Relaxed point defects in Y2Ti3O8Cl2 (Pbcn)

Each is one defect in a periodic cell, named by the atoms that it adds and removes. Nearby atoms may have rearranged, and its site needn't be the most stable one. Unless it was free, the lattice is the bulk crystal's, which may come from another functional.

One interstitial O atom (Cl16O65Ti24Y16, charge -2), loosely relaxed in r2SCAN:
121
Lattice="0 0 -9.8684 0 -11.2032 0 -14.9211 0 0" pbc="T T T"
Y -12.377 -9.612 -9.721
Cl -8.701 -6.677 -9.749
Y -9.995 -4.074 -9.733
Cl -13.615 -1.052 -9.743
O -6.198 -9.053 -9.564
O -1.208 -3.452 -9.584
O -6.348 -0.513 -9.583
O -1.096 -6.095 -9.497
Ti -12.526 -6.421 -9.2
Ti -9.861 -0.872 -9.238
O -3.961 -10.857 -9.03
O -3.503 -5.271 -8.966
Ti -7.423 -10.083 -8.657
O -3.267 -7.926 -8.721
O -4.185 -2.344 -8.715
O -11.615 -7.86 -8.559
O -10.764 -2.273 -8.59
Ti 0.001 -4.495 -8.539
O -10.945 -10.77 -8.285
O -11.349 -5.192 -8.255
Ti -5.081 -0.938 -8.082
Ti -2.319 -6.566 -7.996
O -8.643 -9.027 -7.765
O -13.736 -5.946 -7.8
O -13.721 -3.37 -7.692
Cl -1.33 -1.245 -7.665
O -8.585 -0.492 -7.719
Y -2.563 -9.768 -7.606
Y -4.941 -4.141 -7.561
Cl -6.17 -6.734 -7.525
Cl -13.64 -10.093 -7.265
Y -9.996 -7.048 -7.287
Cl -8.677 -4.458 -7.304
Y -12.379 -1.502 -7.257
O -1.221 -4.976 -7.158
O -6.333 -10.681 -7.121
O -6.272 -2.158 -7.083
O -1.342 -7.888 -6.957
Ti -9.83 -10.253 -6.784
Ti -12.576 -4.694 -6.734
O -4.003 -0.425 -6.555
O -3.479 -6.041 -6.496
O -4.127 -8.919 -6.221
O -3.374 -3.352 -6.246
O -11.59 -3.261 -6.151
Ti -7.455 -1.081 -6.188
O -10.711 -8.844 -6.116
O -11.367 -5.916 -5.798
O -10.939 -0.331 -5.815
Ti -5.033 -10.315 -5.574
Ti -2.373 -4.716 -5.622
Ti -0.365 -7.52 -5.382
O -8.574 -10.657 -5.251
Cl -1.33 -10.605 -5.34
O -13.457 -7.752 -5.303
O -8.678 -2.122 -5.286
Y -4.92 -7.109 -5.057
O -13.683 -4.944 -5.126
Cl -6.198 -4.52 -5.058
Y -2.623 -1.638 -5.096
Y -12.292 -9.643 -4.775
Cl -8.706 -6.67 -4.835
Y -10.012 -4.062 -4.832
Cl -13.575 -1.064 -4.789
O -6.339 -0.509 -4.651
O -6.237 -9.046 -4.62
O -1.224 -3.432 -4.628
O -1.153 -5.997 -4.544
Ti -12.468 -6.45 -4.289
Ti -9.849 -0.878 -4.302
O -3.96 -10.821 -4.052
O -0.771 -8.512 -4.069
O -3.525 -5.192 -4.048
O -4.213 -2.345 -3.753
Ti -7.451 -10.082 -3.716
O -3.347 -7.845 -3.729
Ti -14.876 -4.444 -3.722
O -10.763 -2.273 -3.654
O -11.529 -7.846 -3.61
O -10.93 -10.781 -3.337
O -11.374 -5.169 -3.322
Ti -5.071 -0.911 -3.11
Ti -2.447 -6.431 -3.031
Y -2.311 -9.585 -2.773
O -8.653 -9.02 -2.81
O -13.791 -6.082 -2.783
O -13.701 -3.389 -2.763
O -8.581 -0.485 -2.782
Cl -6.218 -6.732 -2.563
Y -4.942 -4.12 -2.584
Cl -1.284 -1.098 -2.611
Cl -8.7 -4.45 -2.367
Cl -13.606 -10.08 -2.334
Y -9.956 -7.035 -2.32
Y -12.375 -1.475 -2.318
O -6.327 -10.673 -2.187
O -1.141 -5.044 -2.124
O -6.286 -2.153 -2.144
O -1.358 -7.625 -1.863
Ti -9.839 -10.245 -1.821
Ti -12.514 -4.652 -1.81
O -3.573 -5.922 -1.582
O -4.018 -0.481 -1.587
O -4.068 -8.929 -1.336
O -3.338 -3.301 -1.281
O -10.735 -8.842 -1.163
Ti 0.001 -6.628 -1.19
O -11.593 -3.241 -1.174
Ti -7.463 -1.083 -1.245
O -11.371 -5.901 -0.865
O -10.947 -0.338 -0.882
Ti -5.006 -10.29 -0.703
Ti -2.388 -4.662 -0.584
O -8.576 -10.655 -0.315
O -13.677 -7.705 -0.345
O -13.78 -5.038 -0.335
O -8.683 -2.123 -0.345
Cl -1.261 -10.135 -0.162
Y -2.541 -1.525 -0.182
Y -4.859 -7.121 -0.137
Cl -6.208 -4.508 -0.11

One interstitial O atom (Cl16O65Ti24Y16, charge -1, atomic moments summing to 0.9 μB), relaxed in r2SCAN:
121
Lattice="0 0 -9.8684 0 -11.2032 0 -14.9211 0 0" pbc="T T T"
Cl -8.695 -6.68 -9.76
Y -12.363 -9.621 -9.734
Y -9.986 -4.088 -9.734
Cl -13.607 -1.06 -9.746
O -1.198 -3.43 -9.593
O -6.33 -0.506 -9.581
O -6.224 -9.036 -9.527
O -1.118 -6.093 -9.523
Ti -12.525 -6.427 -9.207
Ti -9.845 -0.88 -9.241
O -3.962 -10.848 -9.053
O -3.501 -5.212 -8.953
O -3.307 -7.868 -8.725
O -4.147 -2.323 -8.704
Ti -7.437 -10.088 -8.633
O -11.609 -7.864 -8.576
O -10.745 -2.281 -8.594
Ti -14.907 -4.497 -8.54
O -10.911 -10.775 -8.294
O -11.353 -5.199 -8.26
Ti -5.066 -0.93 -8.075
Ti -2.347 -6.497 -8.011
O -8.641 -9.023 -7.753
O -13.746 -5.947 -7.815
Y -2.636 -9.698 -7.668
O -13.715 -3.376 -7.697
O -8.559 -0.496 -7.714
Cl -1.286 -1.298 -7.606
Cl -6.191 -6.699 -7.5
Y -4.938 -4.113 -7.535
Cl -13.549 -10.088 -7.283
Y -9.997 -7.057 -7.297
Cl -8.685 -4.46 -7.298
Y -12.359 -1.517 -7.262
O -1.229 -4.958 -7.166
O -6.31 -10.673 -7.11
O -6.24 -2.146 -7.076
O -1.34 -7.86 -6.987
Ti -9.827 -10.262 -6.779
Ti -12.584 -4.71 -6.736
O -3.957 -0.383 -6.578
O -3.488 -6.018 -6.491
O -4.124 -8.881 -6.214
O -11.586 -3.286 -6.152
O -3.361 -3.333 -6.206
Ti -7.441 -1.078 -6.177
O -10.713 -8.857 -6.116
O -11.412 -5.971 -5.815
O -10.916 -0.349 -5.817
Cl -1.144 -10.58 -5.585
Ti -5.02 -10.293 -5.582
Ti -2.364 -4.706 -5.608
Ti -0.495 -7.673 -5.361
O -8.652 -2.128 -5.282
O -8.549 -10.664 -5.25
O -13.608 -7.806 -5.209
O -13.691 -4.955 -5.125
Y -2.597 -1.594 -5.086
Y -4.937 -7.083 -5.039
Cl -6.197 -4.489 -5.04
Y -12.281 -9.667 -4.767
Cl -8.716 -6.667 -4.842
Y -10.009 -4.075 -4.832
Cl -13.55 -1.085 -4.792
O -6.216 -9.041 -4.609
O -1.226 -3.475 -4.603
O -6.299 -0.498 -4.643
O -1.153 -6.143 -4.543
Ti -12.501 -6.461 -4.301
Ti -9.831 -0.891 -4.298
O -3.885 -10.828 -4.101
O -0.994 -8.894 -4.136
O -3.516 -5.184 -4.039
Ti -7.444 -10.075 -3.719
O -3.405 -7.843 -3.675
Ti -14.858 -4.478 -3.703
O -10.748 -2.283 -3.655
O -4.177 -2.317 -3.747
O -11.548 -7.855 -3.636
O -10.908 -10.79 -3.34
O -11.398 -5.19 -3.339
Ti -5.045 -0.886 -3.114
Ti -2.507 -6.43 -2.987
O -8.644 -9.02 -2.819
O -13.807 -6.083 -2.777
O -13.709 -3.399 -2.766
O -8.555 -0.489 -2.782
Cl -1.268 -1.015 -2.67
Y -2.501 -9.626 -2.598
Cl -6.24 -6.697 -2.556
Y -4.944 -4.092 -2.576
Cl -8.713 -4.449 -2.371
Cl -13.579 -10.084 -2.333
Y -9.967 -7.038 -2.337
Y -12.363 -1.478 -2.315
O -6.311 -10.661 -2.184
O -1.165 -5.057 -2.132
O -6.231 -2.125 -2.135
O -1.319 -7.661 -1.966
Ti -9.823 -10.249 -1.822
Ti -12.511 -4.659 -1.806
O -3.949 -0.354 -1.624
O -3.598 -5.903 -1.546
O -4.146 -8.861 -1.27
O -3.324 -3.262 -1.29
O -10.723 -8.847 -1.176
Ti -0.002 -6.642 -1.2
O -11.59 -3.25 -1.177
Ti -7.454 -1.084 -1.242
O -11.374 -5.912 -0.874
O -10.928 -0.346 -0.886
Ti -5.065 -10.266 -0.677
Ti -2.374 -4.629 -0.588
O -13.687 -7.709 -0.352
O -8.661 -2.13 -0.351
O -8.558 -10.662 -0.315
O -13.787 -5.045 -0.345
Y -2.526 -1.506 -0.189
Cl -1.24 -10.126 -0.123
Y -4.941 -7.068 -0.107
Cl -6.212 -4.464 -0.09

One interstitial Cl atom (Cl17O64Ti24Y16, charge +1), relaxed in r2SCAN:
121
Lattice="0 0 -9.8684 0 -11.2032 0 -14.9211 0 0" pbc="T T T"
Y -12.261 -9.714 -9.854
Cl -8.679 -6.719 -9.764
Y -9.931 -4.134 -9.754
Cl -13.621 -1.02 -9.658
O -1.111 -6.119 -9.552
O -6.344 -0.512 -9.566
O -6.259 -9.042 -9.52
O -1.192 -3.449 -9.528
Ti -12.482 -6.522 -9.25
Ti -9.821 -0.919 -9.242
O -3.991 -10.803 -8.999
O -3.5 -5.189 -8.992
O -3.313 -7.881 -8.705
O -4.157 -2.303 -8.698
Ti -7.457 -10.093 -8.62
O -11.555 -7.932 -8.636
Ti -14.907 -4.509 -8.634
O -10.677 -2.365 -8.606
O -11.379 -5.261 -8.278
O -11.04 -10.881 -8.239
Ti -5.067 -0.909 -8.055
Cl -14.161 -9.258 -7.966
Ti -2.41 -6.481 -8.031
O -8.707 -9.07 -7.737
O -13.775 -6.143 -7.703
O -13.651 -3.485 -7.746
O -8.611 -0.516 -7.708
Y -2.606 -9.67 -7.562
Cl -1.348 -1.075 -7.558
Cl -6.194 -6.696 -7.512
Y -4.93 -4.09 -7.53
Y -9.966 -7.122 -7.286
Cl -8.702 -4.522 -7.295
Y -12.239 -1.658 -7.301
O -6.357 -10.685 -7.096
O -1.11 -5.065 -7.091
O -6.253 -2.148 -7.07
O -1.305 -7.689 -6.97
Ti -9.893 -10.323 -6.764
Ti -12.496 -4.761 -6.768
Cl -13.849 -10.729 -6.52
O -3.523 -5.941 -6.528
O -3.978 -0.363 -6.534
O -4.188 -8.871 -6.238
O -3.304 -3.272 -6.223
Ti -7.457 -1.101 -6.172
O -10.794 -8.902 -6.129
Ti -14.92 -6.689 -6.129
O -11.549 -3.368 -6.119
O -11.401 -6.03 -5.804
O -10.97 -0.399 -5.762
Ti -5.071 -10.284 -5.584
Ti -2.399 -4.674 -5.574
O -8.672 -2.164 -5.277
O -8.601 -10.694 -5.244
O -13.687 -7.763 -5.25
O -13.776 -5.095 -5.234
Y -4.941 -7.082 -5.068
Y -2.553 -1.495 -5.071
Cl -1.388 -10.069 -5.047
Cl -6.198 -4.483 -5.041
Cl -13.685 -1.303 -4.86
Cl -8.702 -6.721 -4.838
Y -9.943 -4.124 -4.804
Y -12.217 -9.629 -4.619
O -6.25 -9.041 -4.598
O -1.114 -6.093 -4.611
O -1.209 -3.441 -4.586
O -6.345 -0.515 -4.64
Ti -12.512 -6.481 -4.282
Ti -9.838 -0.947 -4.285
O -3.986 -10.815 -4.065
O -3.499 -5.203 -4.057
O -3.326 -7.887 -3.756
O -4.151 -2.308 -3.757
Ti -7.444 -10.116 -3.733
Ti -0.003 -4.487 -3.682
O -11.564 -7.858 -3.588
O -10.764 -2.334 -3.638
O -10.928 -10.853 -3.295
O -11.401 -5.197 -3.349
Ti -2.409 -6.496 -3.102
Ti -5.055 -0.906 -3.112
O -8.646 -9.053 -2.826
O -13.78 -6.098 -2.768
O -13.683 -3.434 -2.795
O -8.567 -0.529 -2.774
Y -2.575 -9.683 -2.608
Cl -6.199 -6.691 -2.582
Y -4.924 -4.097 -2.598
Cl -1.279 -1.101 -2.614
Cl -13.662 -10.174 -2.371
Cl -8.693 -4.493 -2.366
Y -9.907 -7.079 -2.337
Y -12.339 -1.535 -2.274
O -6.34 -10.696 -2.169
O -1.114 -5.075 -2.154
O -1.213 -7.74 -2.133
O -6.235 -2.163 -2.135
Ti -9.77 -10.294 -1.832
Ti -12.501 -4.697 -1.82
O -3.502 -5.969 -1.586
O -3.971 -0.367 -1.6
O -4.191 -8.871 -1.299
O -3.3 -3.286 -1.294
O -10.69 -8.877 -1.22
Ti -14.92 -6.695 -1.238
O -11.591 -3.297 -1.151
Ti -7.428 -1.109 -1.244
O -11.375 -5.98 -0.887
O -10.939 -0.357 -0.859
Ti -5.081 -10.278 -0.65
Ti -2.396 -4.68 -0.632
O -13.673 -7.76 -0.385
O -8.667 -2.149 -0.361
O -8.58 -10.689 -0.296
O -13.765 -5.099 -0.302
Cl -1.376 -10.129 -0.206
Y -2.545 -1.498 -0.162
Y -4.947 -7.085 -0.134
Cl -6.195 -4.484 -0.108

One interstitial Cl atom (Cl17O64Ti24Y16, charge -1), loosely relaxed in r2SCAN:
121
Lattice="0 0 -9.8684 0 -11.2032 0 -14.9211 0 0" pbc="T T T"
Y -12.359 -9.68 -9.735
Cl -8.737 -6.661 -9.714
Y -10.022 -4.079 -9.708
Cl -13.67 -1.066 -9.746
O -1.134 -6.128 -9.555
O -6.342 -0.558 -9.556
O -6.245 -9.081 -9.52
O -1.235 -3.455 -9.523
Ti -9.889 -0.917 -9.261
Ti -12.52 -6.498 -9.197
O -3.954 -10.853 -9
O -3.498 -5.229 -8.989
Ti -7.471 -10.156 -8.658
O -3.303 -7.932 -8.701
O -4.142 -2.327 -8.688
Ti -0.024 -4.506 -8.621
O -10.807 -2.3 -8.577
O -11.593 -7.888 -8.55
O -11.007 -10.846 -8.273
O -11.449 -5.186 -8.26
Ti -2.413 -6.527 -8.035
Ti -5.062 -0.925 -8.039
O -8.801 -9.136 -7.925
Cl -6.092 -6.561 -7.671
O -13.81 -6.115 -7.691
O -13.744 -3.439 -7.736
O -8.608 -0.552 -7.714
Y -2.54 -9.719 -7.538
Y -4.93 -4.094 -7.543
Cl -1.255 -1.106 -7.507
Cl -13.653 -10.063 -7.289
Cl -8.761 -4.504 -7.257
Y -12.419 -1.478 -7.273
Y -9.962 -7.121 -7.212
O -6.326 -10.755 -7.103
O -1.218 -7.765 -7.06
O -1.142 -5.098 -7.086
O -6.244 -2.185 -7.055
Ti -9.875 -10.324 -6.786
Ti -12.554 -4.68 -6.75
O -3.494 -6.023 -6.507
O -3.932 -0.404 -6.538
O -4.182 -8.925 -6.255
Ti -0.016 -6.708 -6.157
O -3.317 -3.313 -6.214
Ti -7.481 -1.133 -6.176
O -10.714 -8.888 -6.079
O -11.674 -3.255 -6.107
O -11.487 -5.99 -5.823
O -11.002 -0.363 -5.805
Cl -7.37 -8.359 -5.68
Ti -2.426 -4.721 -5.56
Ti -5.03 -10.345 -5.549
O -8.608 -10.765 -5.267
O -13.714 -7.744 -5.256
O -8.703 -2.159 -5.255
O -13.824 -5.072 -5.222
Cl -1.239 -10.09 -5.051
Cl -6.192 -4.572 -5.066
Y -2.529 -1.531 -5.055
Y -4.941 -7.186 -5.048
Y -12.375 -9.662 -4.797
Y -10.078 -3.973 -4.761
Cl -13.668 -1.07 -4.812
Cl -8.974 -6.366 -4.615
O -1.133 -6.128 -4.618
O -1.237 -3.466 -4.577
O -6.341 -0.512 -4.64
Ti -12.538 -6.484 -4.274
Ti -9.861 -0.847 -4.28
O -3.809 -11.014 -4.105
O -5.672 -9.309 -4.038
O -3.51 -5.246 -4.045
Ti -7.381 -10.021 -3.764
O -3.262 -7.939 -3.769
O -4.174 -2.368 -3.75
Ti -0.02 -4.503 -3.684
O -11.624 -7.877 -3.617
O -10.806 -2.232 -3.605
O -10.942 -10.748 -3.349
O -11.491 -5.16 -3.323
Ti -2.398 -6.529 -3.099
Ti -5.041 -0.931 -3.116
O -8.625 -9.022 -2.801
O -13.746 -3.429 -2.782
O -8.576 -0.482 -2.792
O -13.818 -6.11 -2.748
Y -2.55 -9.737 -2.618
Cl -6.238 -6.681 -2.578
Y -4.949 -4.12 -2.606
Cl -1.241 -1.12 -2.559
Cl -13.643 -10.078 -2.348
Y -10.021 -7.056 -2.265
Cl -8.79 -4.406 -2.262
Y -12.422 -1.474 -2.318
O -6.261 -2.19 -2.159
O -6.355 -10.783 -2.092
O -1.214 -7.766 -2.109
O -1.14 -5.097 -2.148
Ti -9.809 -10.255 -1.84
Ti -12.561 -4.658 -1.798
O -3.511 -6 -1.59
O -3.947 -0.399 -1.603
O -4.162 -8.923 -1.302
O -3.318 -3.302 -1.29
Ti -7.451 -1.123 -1.262
O -10.738 -8.873 -1.16
Ti -0.007 -6.71 -1.216
O -11.657 -3.256 -1.154
O -10.973 -0.346 -0.894
O -11.434 -5.947 -0.849
Ti -5.078 -10.32 -0.648
Ti -2.414 -4.7 -0.637
O -8.586 -10.713 -0.324
O -13.691 -7.747 -0.32
O -13.815 -5.081 -0.281
O -8.71 -2.142 -0.332
Y -4.917 -7.123 -0.167
Cl -6.178 -4.455 -0.151
Cl -1.282 -10.113 -0.119
Y -2.541 -1.515 -0.129

One interstitial Y atom (Cl16O64Ti24Y17, charge +3), loosely relaxed in r2SCAN:
121
Lattice="0 0 -9.8684 0 -11.2032 0 -14.9211 0 0" pbc="T T T"
Cl -8.685 -6.734 -9.806
Y -9.918 -4.098 -9.767
Cl -13.662 -1.06 -9.81
Y -12.347 -9.703 -9.698
O -6.339 -0.547 -9.563
O -6.269 -9.076 -9.504
O -1.139 -6.067 -9.497
O -1.219 -3.414 -9.529
Ti -12.417 -6.505 -9.272
Ti -9.87 -0.935 -9.244
O -3.962 -10.844 -9.002
O -3.505 -5.182 -8.931
O -3.349 -7.906 -8.688
O -4.129 -2.335 -8.667
Ti -7.457 -10.163 -8.637
O -11.544 -7.898 -8.596
Ti -14.906 -4.432 -8.65
O -10.785 -2.327 -8.615
O -10.95 -10.838 -8.277
O -11.395 -5.176 -8.344
Ti -2.471 -6.513 -8.018
Ti -5.044 -0.942 -8.037
O -8.636 -9.072 -7.765
O -13.754 -6.065 -7.794
O -13.683 -3.413 -7.758
O -8.574 -0.544 -7.717
Y -2.56 -9.716 -7.584
Cl -6.212 -6.737 -7.467
Y -4.99 -4.103 -7.509
Cl -1.252 -1.08 -7.484
Cl -13.625 -10.098 -7.271
Y -9.85 -7.131 -7.316
Cl -8.679 -4.5 -7.334
Y -12.381 -1.471 -7.292
O -6.321 -10.719 -7.092
O -1.174 -7.738 -7.107
O -1.098 -5.068 -7.073
O -6.233 -2.178 -7.064
Ti -9.789 -10.322 -6.791
Ti -12.454 -4.629 -6.814
O -3.491 -6.041 -6.475
O -3.937 -0.405 -6.533
Ti -14.88 -6.581 -6.395
O -10.673 -8.889 -6.163
O -4.121 -8.921 -6.201
O -3.316 -3.345 -6.198
Ti -7.44 -1.122 -6.173
O -11.558 -3.264 -6.142
O -11.322 -5.955 -5.9
O -10.934 -0.366 -5.815
Ti -5.052 -10.326 -5.592
Ti -2.417 -4.725 -5.553
O -13.666 -7.723 -5.383
O -13.742 -5.093 -5.281
O -8.661 -2.173 -5.286
O -8.562 -10.714 -5.247
Y -2.559 -1.558 -5.054
Cl -1.259 -10.083 -5.008
Y -4.946 -7.164 -5.037
Cl -6.195 -4.528 -5.024
Y -12.172 -9.791 -4.889
Cl -8.687 -6.724 -4.845
Y -9.894 -4.097 -4.845
Cl -13.625 -1.106 -4.813
O -6.213 -9.088 -4.58
O -1.066 -6.271 -4.599
O -1.217 -3.539 -4.578
O -6.325 -0.545 -4.631
Ti -12.362 -6.449 -4.428
Ti -9.83 -0.947 -4.292
O -3.942 -10.889 -4.078
O -3.514 -5.227 -4.019
Ti -7.454 -10.126 -3.706
Y -0.056 -8.13 -3.749
O -11.588 -7.913 -3.735
O -3.264 -7.925 -3.691
Ti -14.914 -4.581 -3.711
O -4.171 -2.355 -3.744
O -10.741 -2.349 -3.665
O -11.404 -5.215 -3.392
O -10.972 -10.883 -3.33
Ti -5.085 -0.952 -3.121
Ti -2.556 -6.433 -2.961
O -8.685 -9.084 -2.823
O -13.854 -6.295 -2.83
O -13.698 -3.541 -2.828
O -8.586 -0.541 -2.782
Cl -6.212 -6.731 -2.566
Y -5.022 -4.097 -2.564
Cl -1.283 -1.109 -2.592
Y -2.741 -9.807 -2.515
Cl -13.665 -10.012 -2.438
Y -9.938 -7.155 -2.374
Cl -8.708 -4.523 -2.386
Y -12.352 -1.542 -2.359
O -6.348 -10.718 -2.162
O -1.175 -5.103 -2.138
O -6.257 -2.177 -2.13
O -1.237 -7.727 -2.015
Ti -12.487 -4.71 -1.861
Ti -9.857 -10.317 -1.82
O -3.98 -0.374 -1.594
O -3.594 -5.963 -1.499
O -4.239 -8.896 -1.25
O -3.351 -3.275 -1.266
O -10.783 -8.91 -1.212
O -11.593 -3.331 -1.213
Ti -7.474 -1.121 -1.241
Ti -0.009 -6.606 -1.041
O -11.397 -6.024 -0.938
O -10.977 -0.392 -0.878
Ti -5.125 -10.328 -0.616
Ti -2.445 -4.633 -0.59
O -8.683 -2.172 -0.353
O -8.59 -10.715 -0.318
O -13.717 -7.737 -0.294
O -13.799 -5.07 -0.349
Cl -1.285 -10.104 -0.141
Y -5.058 -7.141 -0.084
Cl -6.227 -4.506 -0.076
Y -2.533 -1.479 -0.119

One interstitial Y atom (Cl16O64Ti24Y17, charge +2, atomic moments summing to 0.9 μB), loosely relaxed in r2SCAN:
121
Lattice="0 0 -9.8684 0 -11.2032 0 -14.9211 0 0" pbc="T T T"
Cl -8.682 -6.729 -9.798
Y -9.931 -4.105 -9.765
Cl -13.659 -1.062 -9.81
Y -12.35 -9.69 -9.698
O -6.337 -0.545 -9.564
O -6.269 -9.071 -9.506
O -1.152 -6.062 -9.501
O -1.222 -3.417 -9.531
Ti -12.446 -6.507 -9.244
Ti -9.869 -0.934 -9.246
O -3.965 -10.838 -8.999
O -3.522 -5.19 -8.948
O -3.358 -7.905 -8.702
O -4.127 -2.331 -8.666
Ti -7.456 -10.157 -8.639
O -11.55 -7.902 -8.581
Ti -14.909 -4.449 -8.64
O -10.783 -2.327 -8.615
O -10.945 -10.835 -8.281
O -11.376 -5.189 -8.328
Ti -2.454 -6.516 -8.035
Ti -5.042 -0.938 -8.035
O -8.637 -9.069 -7.769
O -13.744 -6.046 -7.795
O -13.681 -3.411 -7.753
O -8.573 -0.543 -7.718
Y -2.557 -9.693 -7.585
Cl -6.216 -6.73 -7.477
Y -4.975 -4.107 -7.512
Cl -1.254 -1.075 -7.482
Cl -13.624 -10.11 -7.274
Y -9.87 -7.116 -7.313
Cl -8.677 -4.492 -7.332
Y -12.383 -1.49 -7.288
O -6.321 -10.716 -7.092
O -1.216 -7.762 -7.121
O -1.118 -5.068 -7.091
O -6.233 -2.175 -7.066
Ti -9.791 -10.32 -6.795
Ti -12.47 -4.651 -6.814
O -3.505 -6.028 -6.49
O -3.941 -0.406 -6.528
Ti 0.001 -6.608 -6.349
O -10.665 -8.886 -6.159
O -4.133 -8.915 -6.21
O -3.314 -3.342 -6.196
Ti -7.44 -1.122 -6.172
O -11.571 -3.27 -6.141
O -11.311 -5.941 -5.883
O -10.934 -0.364 -5.817
Ti -5.052 -10.319 -5.59
Ti -2.419 -4.736 -5.558
O -13.595 -7.752 -5.369
O -13.75 -5.109 -5.269
O -8.664 -2.171 -5.289
O -8.562 -10.713 -5.249
Y -2.554 -1.562 -5.056
Cl -1.261 -10.073 -5.003
Y -4.95 -7.145 -5.043
Cl -6.203 -4.513 -5.027
Y -12.175 -9.768 -4.888
Cl -8.68 -6.724 -4.845
Y -9.921 -4.106 -4.845
Cl -13.626 -1.104 -4.812
O -6.219 -9.084 -4.582
O -1.093 -6.276 -4.574
O -1.214 -3.539 -4.583
O -6.325 -0.544 -4.63
Ti -12.37 -6.476 -4.417
Ti -9.833 -0.944 -4.296
O -3.944 -10.878 -4.076
O -3.535 -5.228 -4.034
Ti -7.454 -10.125 -3.706
Y -0.035 -8.116 -3.749
O -11.56 -7.92 -3.707
O -3.3 -7.926 -3.71
Ti -14.913 -4.576 -3.709
O -10.745 -2.346 -3.667
O -4.165 -2.348 -3.744
O -11.387 -5.224 -3.376
O -10.969 -10.877 -3.332
Ti -5.079 -0.947 -3.117
Ti -2.536 -6.455 -2.989
O -8.682 -9.082 -2.821
O -13.835 -6.302 -2.839
O -13.695 -3.541 -2.824
O -8.585 -0.541 -2.784
Cl -6.221 -6.727 -2.566
Y -4.995 -4.105 -2.567
Cl -1.282 -1.106 -2.596
Y -2.736 -9.782 -2.519
Cl -13.661 -10.021 -2.434
Y -9.941 -7.138 -2.364
Cl -8.706 -4.512 -2.384
Y -12.356 -1.552 -2.359
O -6.347 -10.715 -2.162
O -1.162 -5.109 -2.144
O -6.251 -2.173 -2.129
O -1.281 -7.742 -2.026
Ti -12.48 -4.725 -1.854
Ti -9.857 -10.315 -1.823
O -3.977 -0.368 -1.593
O -3.596 -5.946 -1.522
O -4.244 -8.889 -1.256
O -3.34 -3.273 -1.27
O -10.773 -8.909 -1.2
O -11.593 -3.332 -1.211
Ti -7.471 -1.121 -1.242
Ti -14.912 -6.622 -1.066
O -11.392 -6.016 -0.918
O -10.972 -0.398 -0.883
Ti -5.121 -10.323 -0.614
Ti -2.436 -4.649 -0.595
O -8.68 -2.172 -0.352
O -8.588 -10.715 -0.319
O -13.697 -7.756 -0.293
O -13.794 -5.077 -0.343
Cl -1.286 -10.111 -0.14
Y -5.039 -7.12 -0.094
Cl -6.229 -4.494 -0.078
Y -2.526 -1.494 -0.122
